Relaxed structures: amorphous Mg50Si50 oxynitride with 28% N

A learned potential made each cell by melting and quenching, and set its density. DFT then relaxed only the atoms.

A cell of the glass (Mg17N12O33Si17), relaxed in r2SCAN:
79
Lattice="9.8089 0 0 0 9.8089 0 0 0 9.8089" pbc="T T T"
Mg 8.149 9.065 0.022
Mg 1.052 1.737 0.208
N 8.669 2.847 0.226
Si 9.629 4.286 0.251
O 1.432 3.946 0.421
O 0.395 9.484 0.408
Mg 4.376 9.527 0.501
O 6.238 9.328 1
Mg 6.874 5.754 1.264
N 8.875 4.927 1.672
Si 8.019 3.26 1.822
N 0.898 7.167 1.782
Mg 2.888 7.372 1.877
Si 0.28 8.734 1.921
N 6.396 3.655 1.996
O 8.424 8.743 2.04
Mg 2.828 4.07 2.122
O 3.262 9.329 2.077
O 2.029 1.998 2.214
Si 6.795 8.644 2.355
Si 0.216 5.879 2.637
O 3.885 5.885 2.626
N 6.35 7.085 2.741
Si 2.308 0.519 2.948
O 8.67 2.334 2.995
O 1.286 4.746 3.098
N 0.747 9.743 3.183
Mg 0.644 2.93 3.399
O 3.999 3.258 3.478
Si 5.607 3.496 3.474
Si 5.121 6.329 3.591
O 6.696 9.586 3.678
Mg 8.686 0.47 3.969
O 9.287 6.464 3.982
O 5.796 4.96 4.3
O 3.171 0.679 4.371
Mg 5.271 0.731 4.596
O 6.113 2.512 4.679
O 4.726 7.191 4.903
Mg 3.116 2.532 5.1
O 1.655 7.778 5.1
Si 0.097 7.324 5.24
Mg 6.715 7.971 5.195
O 1.241 2.949 5.253
N 8.721 8.521 5.563
O 9.231 1.259 5.932
Mg 6.785 4.124 5.88
Mg 3.079 6.717 5.9
Mg 2.376 9.454 6.049
O 5.792 9.537 6.131
Si 0.178 2.666 6.449
O 0.262 6.165 6.431
O 3.426 1.515 6.749
N 8.666 3.717 6.653
Si 9.068 9.634 6.797
N 7.384 6.077 7.054
Si 8.9 5.324 7.194
O 3.223 8.069 7.392
O 0.755 9.404 7.381
O 5.926 3.548 7.566
N 3.523 5.477 7.572
Si 6.166 9.596 7.658
O 0.986 2.593 7.861
N 7.797 0.171 7.98
O 5.708 8.025 8.18
Si 3.776 1.628 8.292
Mg 7.628 2.499 8.264
Mg 1.941 4.284 8.338
Si 4.782 4.461 8.26
Si 4.046 7.002 8.425
Si 6.736 6.666 8.472
O 5.219 0.811 8.571
O 9.684 5.189 8.683
O 3.816 3.194 8.876
Mg 1.829 8.826 8.898
N 5.41 5.786 9.179
O 2.824 0.798 9.315
O 7.714 7.105 9.66
O 3.43 7.692 9.791

A cell of the glass (Mg18N14O33Si18), relaxed in r2SCAN:
83
Lattice="9.97 0 0 0 9.97 0 0 0 9.97" pbc="T T T"
Mg 1.111 0.286 0.036
O 1.692 2.247 0.196
O 1.301 8.275 0.297
Si 5.177 9.484 0.264
Mg 7.664 7.412 0.39
Mg 8.685 4.063 0.71
O 4.047 6.04 0.722
O 6.716 9.066 0.816
Mg 3.17 7.757 1.134
Si 4.022 4.481 1.156
O 7.114 2.657 1.286
Mg 8.123 0.713 1.4
O 9.145 7.444 1.622
Si 1.509 2.888 1.691
O 2.476 4.186 1.73
O 4.374 9.209 1.676
Si 0.604 8.215 1.813
O 9.937 3.129 2.062
O 7.6 4.996 2.136
N 0.446 9.877 2.271
Si 6.645 3.692 2.52
N 4.955 4.097 2.532
N 1.771 7.373 2.694
Mg 6.015 9.044 2.791
O 2.174 1.903 2.885
O 7.395 0.454 3.152
Mg 8.647 6.34 3.169
Si 1.315 0.589 3.554
Mg 3.929 2.603 3.613
O 7.229 7.581 3.754
Mg 9.219 3.046 3.953
N 4.873 0.966 4.121
N 7.065 2.981 4.077
Mg 4.096 5.4 4.067
Si 6.565 1.296 4.31
Si 1.686 7.79 4.306
O 4.927 8.262 4.406
O 9.42 4.953 4.457
N 2.363 9.475 4.495
O 0.31 1.344 4.663
Si 4.075 9.673 4.921
O 2.822 6.73 5.046
Si 6.195 7.317 4.958
N 0.095 7.545 5.018
O 3.565 3.823 5.121
O 5.748 5.773 5.053
Mg 8.852 9.479 5.189
N 7.087 0.531 5.699
Si 9.768 5.973 5.669
Mg 6.693 4.175 5.785
N 6.735 7.879 6.492
O 1.131 5.505 6.551
Si 2.496 6.409 6.637
N 4.44 9.6 6.642
Mg 0.777 1.523 6.694
Si 3.886 3.772 6.71
Si 6.214 9.585 6.772
N 8.433 5.613 6.853
O 9.546 0.024 7.066
O 5.401 3.404 7.082
O 9.88 3.17 7.345
O 3.661 5.388 7.263
O 2.75 2.889 7.486
Si 7.58 6.922 7.622
N 2.287 7.701 7.605
Si 3.351 9.003 7.945
Si 8.997 4.361 8.076
O 7.001 9.873 8.2
Si 8.615 9.664 8.317
O 2.401 0.312 8.425
O 8.708 7.932 8.473
Mg 1.399 3.751 8.638
O 7.744 3.691 8.836
Mg 4.715 6.43 8.875
O 6.699 6.442 8.891
Mg 0.689 7.019 8.875
Mg 3.463 1.88 9.09
N 4.395 8.428 9.16
N 0.008 5.086 9.277
Mg 6.141 2.754 9.379
O 9.133 0.378 9.67
O 5.108 1.059 9.73
O 4.331 3.619 9.793

A cell of the glass (Mg17N12O33Si17), relaxed in r2SCAN:
79
Lattice="9.8089 0 0 0 9.8089 0 0 0 9.8089" pbc="T T T"
Mg 7.236 1.46 0.233
O 8.318 4.486 0.248
O 9.12 0.908 0.622
Mg 2.743 8.14 0.686
Mg 9.508 8.669 0.767
Si 6.854 4.898 0.904
N 5.969 3.462 0.984
O 0.927 7.048 1.03
O 1.594 1.962 1.183
O 3.906 9.565 1.222
Mg 2.761 3.508 1.28
Si 5.518 9.493 1.297
Si 0.273 1.309 1.905
O 5.806 8.012 2.036
O 1.571 4.779 2.088
N 6.175 0.915 2.206
O 3.109 7.008 2.309
O 0.932 9.642 2.314
Si 5.684 2.524 2.425
O 7.036 5.721 2.358
Si 1.64 6.357 2.354
Mg 2.933 0.788 2.529
O 8.471 8.099 2.513
Si 7.093 7.361 2.828
N 3.992 2.648 2.869
N 9.46 2.219 3.148
Mg 0.524 4.104 3.542
Mg 4.446 7.549 3.599
O 0.886 6.62 3.8
Mg 0.174 8.539 3.798
N 6.565 2.831 3.914
O 4.027 9.514 4.141
Si 8.234 2.742 4.181
Si 3.643 3.318 4.422
Mg 6.581 4.89 4.378
N 6.503 7.304 4.436
Mg 5.585 0.976 4.513
O 8.621 4.301 4.536
O 2.012 3.318 4.569
O 4.463 4.724 4.703
O 1.506 9.666 4.881
O 3.232 7.39 5.273
Si 2.956 9.027 5.302
Mg 1.008 1.782 5.444
O 8.678 1.824 5.576
O 4.121 2.119 5.571
Mg 1.495 6.366 5.727
Si 6.96 8.025 5.922
O 8.599 7.924 6.053
O 6.809 0.06 6.176
Mg 4.129 5.825 6.39
O 2.387 5.014 6.822
Si 7.991 1.163 6.928
N 3.348 9.603 6.87
Si 3.519 1.531 7.056
N 1.167 7.788 7.106
N 6.089 7.368 7.187
N 1.975 2.208 7.321
O 9.163 0.154 7.519
Si 9.432 8.302 7.463
O 5.299 4.832 7.573
O 7.845 5.179 7.652
Si 1.949 3.866 7.907
Si 6.41 5.922 8.008
Si 2.351 8.6 7.975
N 7.765 2.346 8.133
O 4.659 1.656 8.163
Mg 5.109 8.949 8.164
Si 8.532 3.863 8.413
N 0.369 4.115 8.433
O 3.522 7.752 8.714
Mg 4.898 3.436 8.879
O 8.934 7.689 8.876
Mg 0.884 1.414 9.023
O 3.004 3.913 9.191
O 1.605 9.39 9.202
Mg 0.023 5.947 9.42
O 6.234 9.536 9.649
O 6.292 6.011 9.657

A cell of the glass (Mg17N12O33Si17), relaxed in r2SCAN:
79
Lattice="9.8089 0 0 0 9.8089 0 0 0 9.8089" pbc="T T T"
Si 6.134 1.568 0.04
O 5.288 5.168 0.104
Si 1.347 2.962 0.18
N 1.432 8.666 0.355
Si 0.191 7.419 0.489
Mg 3.727 1.27 0.721
N 7.539 0.872 0.778
Mg 2.517 5.221 1.037
O 0.659 5.954 1.119
O 3.325 7 1.137
N 5.269 2.468 1.152
O 7.77 4.954 1.187
N 8.613 7.892 1.297
Si 6.224 5.326 1.402
Si 2.611 8.403 1.607
O 1.925 3.353 1.65
O 3.696 9.572 1.9
O 6.092 6.889 1.989
Si 7.888 0.766 2.494
Si 7.493 7.741 2.506
Mg 9.152 5.401 2.618
N 9.552 0.763 2.735
Si 5.739 2.771 2.733
O 5.73 4.49 2.83
O 7.264 2.223 3.047
Mg 0.896 2.443 3.12
N 1.749 8.319 3.137
N 6.97 9.246 3.231
O 7.895 6.611 3.652
Mg 4.76 9.736 3.659
O 4.788 2.041 3.83
Si 0.711 9.67 3.8
O 0.269 4.115 3.988
Mg 5.885 6.223 4.064
Si 2.592 7.378 4.258
O 4.227 7.482 4.264
O 1.64 1.094 4.413
O 2.254 5.782 4.355
O 9.738 8.987 5.037
Si 1.22 4.759 5.192
Mg 7.823 9.065 5.183
Mg 4.573 2.252 5.779
O 2.265 7.89 5.814
O 4.067 0.224 5.895
O 5.93 6.22 6.044
O 6.49 3.2 6.14
Mg 8.355 4.384 6.107
O 0.159 5.611 6.068
Mg 0.989 1.753 6.19
N 2.061 3.64 6.169
O 6.887 0.526 6.43
Mg 4.12 6.801 6.367
O 8.054 7.624 6.44
O 8.92 2.425 6.464
Mg 0.16 7.548 6.578
Si 2.92 9.193 6.721
Si 7.383 2.017 6.827
Si 6.975 6.757 7.252
N 1.629 0.15 7.408
Si 2.979 4.073 7.547
O 4.231 3.041 7.598
Mg 5.492 9.38 7.591
O 3.603 5.564 7.685
O 3.813 8.27 7.716
O 7.563 5.252 7.77
Mg 5.852 4.109 8.137
N 6.317 7.699 8.461
N 7.148 2.263 8.558
O 9.556 7.12 8.747
O 9.359 0.431 8.903
Si 1.177 0.105 9.011
O 2.193 4.02 9.052
O 5.042 0.599 9.169
Mg 4.543 6.97 9.246
Mg 8.856 5.099 9.329
Mg 7.842 8.644 9.388
Si 8.552 1.779 9.492
O 1.921 1.427 9.74
N 9.543 3.094 9.7

A cell of the glass (Mg18N14O33Si18), relaxed in r2SCAN:
83
Lattice="9.97 0 0 0 9.97 0 0 0 9.97" pbc="T T T"
O 2.627 4.946 0.15
O 1.609 7.335 0.244
O 5.247 8.645 0.205
N 8.292 8.865 0.206
Si 8.076 0.576 0.557
O 6.568 1.162 0.775
N 1.303 2.547 0.854
O 2.808 0.046 1.11
Mg 6.308 4.931 1.138
Mg 4.713 0.739 1.196
O 8.099 4.044 1.413
O 9.267 0.776 1.646
O 6.659 6.809 1.656
Si 5.494 7.908 1.691
Mg 2.359 8.279 1.792
O 4.058 7.312 2.109
Mg 8.476 7.614 2.148
O 4.971 4.371 2.409
Si 1.332 2.775 2.59
O 5.916 9.144 2.699
O 0.342 4.107 2.824
O 4.451 1.633 2.928
Si 8.668 4.338 2.885
Si 9.808 0.25 3.134
N 0.71 8.712 3.098
O 2.713 3.567 3.178
Mg 3.656 5.772 3.223
Si 4.346 3.18 3.285
O 8.689 5.938 3.287
N 0.863 1.539 3.614
O 1.969 6.573 3.917
N 8.326 9.944 3.937
O 8.115 3.618 4.226
Si 6.816 9.281 4.17
Mg 0.596 5.357 4.385
Si 1.701 8.122 4.376
Mg 3.966 0.694 4.623
O 3.19 8.807 4.579
O 6.676 7.758 4.744
O 4.872 3.335 4.826
Mg 7.806 1.741 4.932
O 4.512 5.924 4.998
Mg 7.541 6.069 5.05
N 5.963 0.305 5.281
Mg 4.762 7.792 5.457
Mg 1.105 2.045 5.562
O 1.092 4.052 5.854
Si 4.902 4.626 5.923
O 9.415 6.049 5.903
O 1.157 8.146 5.973
O 2.81 1.215 6.17
O 9.194 1.989 6.351
Mg 8.959 3.98 6.517
N 6.514 4.877 6.516
Si 0.308 7.003 6.93
Si 5.919 0.06 6.976
N 3.674 4.226 7.023
Si 2.043 4.507 7.119
Mg 2.525 9.519 7.164
N 4.71 8.827 7.384
Mg 3.868 2.256 7.484
O 5.672 1.52 7.633
N 1.574 6.078 7.716
O 7.349 9.513 7.686
Mg 9.359 0.729 7.814
N 9.387 7.88 7.983
Si 6.911 5.209 8.15
O 8.473 4.639 8.349
O 1.431 3.517 8.36
N 6.653 6.962 8.533
Si 7.885 8.189 8.61
N 1.285 0.261 8.733
Si 5.118 7.81 8.713
O 3.909 6.78 8.931
Mg 6.461 2.37 9.169
Si 2.392 6.322 9.239
O 8.477 1.685 9.309
O 6.102 4.317 9.271
N 3.49 2.115 9.532
Mg 0.361 8.654 9.584
Si 2.382 3.39 9.745
Mg 9.317 3.436 9.805
Si 2.15 1.028 9.968

A cell of the glass (Mg17N12O33Si17), relaxed in r2SCAN:
79
Lattice="9.8089 0 0 0 9.8089 0 0 0 9.8089" pbc="T T T"
Mg 0.018 4.802 0.247
O 3.896 6.394 0.323
O 6.209 1.281 0.47
O 1.418 8.293 0.811
Si 2.817 5.411 1.045
O 4.142 9.24 0.998
O 9.526 0.991 1.062
O 6.293 4.072 1.059
Mg 6.163 9.266 1.151
Mg 4.849 2.764 1.404
Mg 5.499 5.861 1.416
O 7.321 7.687 1.404
O 8.999 5.779 1.688
O 3.638 4.252 1.832
O 0.504 3.423 1.912
Si 0.004 1.923 2.364
Si 1.499 7.95 2.415
N 2.227 6.356 2.471
Si 8.415 7.044 2.489
Si 3.963 9.801 2.52
O 3.915 1.615 2.702
Mg 2.485 3.107 3.013
Mg 8.812 4.257 2.985
O 5.522 9.419 3.031
O 8.354 2.18 3.137
N 9.694 8.038 3.181
O 4.894 6.359 3.276
N 2.514 9.133 3.261
N 1.137 1.698 3.669
O 7.573 6.392 3.723
Si 3.375 6.01 3.755
Mg 6.496 0.665 4.403
Mg 5.99 7.678 4.389
Si 1.807 0.37 4.47
N 2.998 4.508 4.528
O 9.338 4.174 4.937
Si 9.259 8.45 4.872
O 7.715 8.978 4.877
Mg 9.166 2.138 4.968
O 3.179 7.085 5.04
N 0.36 0.003 5.481
Mg 8.17 5.715 5.463
O 5.278 9.237 5.523
Mg 1.233 4.636 5.663
O 7.334 1.867 5.827
O 4.93 2.865 5.831
N 9.483 7.158 5.946
N 2.736 0.37 6.037
Si 3.727 3.972 5.981
O 6.868 4.525 6.352
O 6.548 7.062 6.455
Si 6.397 2.95 6.573
Si 3.317 6.669 6.599
Si 4.202 9.518 6.674
O 2.429 3.437 6.805
N 4.397 5.377 6.823
Si 1.28 0.173 6.949
Mg 6.918 9.076 6.989
O 1.831 6.147 7.078
Si 6.034 5.74 7.235
Si 0.481 7.078 7.388
O 3.71 8.02 7.435
O 1.129 8.562 7.845
N 5.164 0.282 7.908
O 0.99 1.219 8.153
N 6.268 2.854 8.263
Mg 2.265 2.911 8.674
O 9.561 6.439 8.662
N 6.616 5.694 8.814
O 8.115 9.239 8.752
Si 5.264 1.577 8.92
Mg 7.903 7.254 9.29
O 8.466 3.545 9.428
Si 6.93 4.105 9.356
O 3.91 2.262 9.479
Mg 0.268 9.476 9.541
Mg 8.091 1.534 9.556
Mg 3.189 8.118 9.579
O 1.899 4.678 9.73
